Relaxed surfaces of NbN (Fm-3m)

Miller indices refer to the conventional cell with roughly a = 4.4 Å. A slab's termination, or an adsorbate's site, needn't be the most stable one. Unless it was free, the lattice is the bulk crystal's, which may come from another functional.

A (100) slab (4 N and 4 Nb atoms), relaxed in r2SCAN with the first 4 atoms held:
8
Lattice="3.1191 0 0 0 3.1191 0 0 0 21.3967" pbc="T T F"
N 0 0 9.596
Nb 1.56 1.56 9.596
Nb 0 0 11.801
N 1.56 1.56 11.801
N 1.56 1.56 7.246
Nb 0 0 7.545
Nb 1.56 1.56 13.852
N 0 0 14.151

A (100) slab (4 N and 4 Nb atoms), relaxed in r2SCAN with the first 4 atoms held:
8
Lattice="3.1191 0 0 0 3.1191 0 0 0 21.3967" pbc="T T F"
N 1.56 1.56 5.996
Nb 0 0 6.295
N 0 0 8.346
Nb 1.56 1.56 8.346
N 1.56 1.56 10.554
Nb 0 0 10.709
Nb 1.56 1.56 12.66
N 0 0 12.979

A (100) slab with CO added as an adsorbate (1 C, 16 N, 16 Nb and 1 O atoms), relaxed in r2SCAN with the first 16 atoms held:
34
Lattice="6.2383 0 0 0 6.2383 0 0 0 21.3967" pbc="T T F"
N 1.56 1.56 5.996
N 4.679 1.56 5.996
N 1.56 4.679 5.996
N 4.679 4.679 5.996
Nb 0 0 6.295
Nb 3.119 0 6.295
Nb 0 3.119 6.295
Nb 3.119 3.119 6.295
N 0 0 8.346
N 3.119 0 8.346
Nb 1.56 1.56 8.346
Nb 4.679 1.56 8.346
N 0 3.119 8.346
N 3.119 3.119 8.346
Nb 1.56 4.679 8.346
Nb 4.679 4.679 8.346
N 4.678 1.43 10.503
N 1.559 1.733 10.532
N 4.678 4.841 10.541
N 1.56 4.544 10.55
Nb 0.144 0.029 10.662
Nb 2.974 0.03 10.663
Nb 3.283 3.115 10.672
Nb 6.075 3.115 10.671
Nb 1.561 1.495 12.612
Nb 4.678 4.65 12.612
Nb 1.562 4.693 12.62
Nb 4.681 1.6 12.773
N 0.055 3.143 12.877
N 3.066 3.141 12.879
N 3.123 6.209 12.885
N 6.237 6.209 12.884
C 4.687 1.706 14.905
O 4.695 1.777 16.048

A (100) slab (16 N and 16 Nb atoms), relaxed in r2SCAN with the first 16 atoms held:
32
Lattice="6.2383 0 0 0 6.2383 0 0 0 21.3967" pbc="T T F"
N 1.56 1.56 5.996
N 4.679 1.56 5.996
N 1.56 4.679 5.996
N 4.679 4.679 5.996
Nb 0 0 6.295
Nb 3.119 0 6.295
Nb 0 3.119 6.295
Nb 3.119 3.119 6.295
N 0 0 8.346
N 3.119 0 8.346
Nb 1.56 1.56 8.346
Nb 4.679 1.56 8.346
N 0 3.119 8.346
N 3.119 3.119 8.346
Nb 1.56 4.679 8.346
Nb 4.679 4.679 8.346
N 4.679 1.407 10.543
N 1.559 1.715 10.543
N 1.559 4.527 10.543
N 4.679 4.834 10.543
Nb 0.154 0.001 10.649
Nb 2.965 0.002 10.649
Nb 3.273 3.121 10.649
Nb 6.084 3.121 10.649
Nb 1.56 1.529 12.621
Nb 4.678 1.593 12.621
Nb 4.678 4.65 12.621
Nb 1.56 4.712 12.621
N 3.136 0.002 12.916
N 6.221 0.002 12.915
N 0.017 3.121 12.914
N 3.102 3.121 12.915
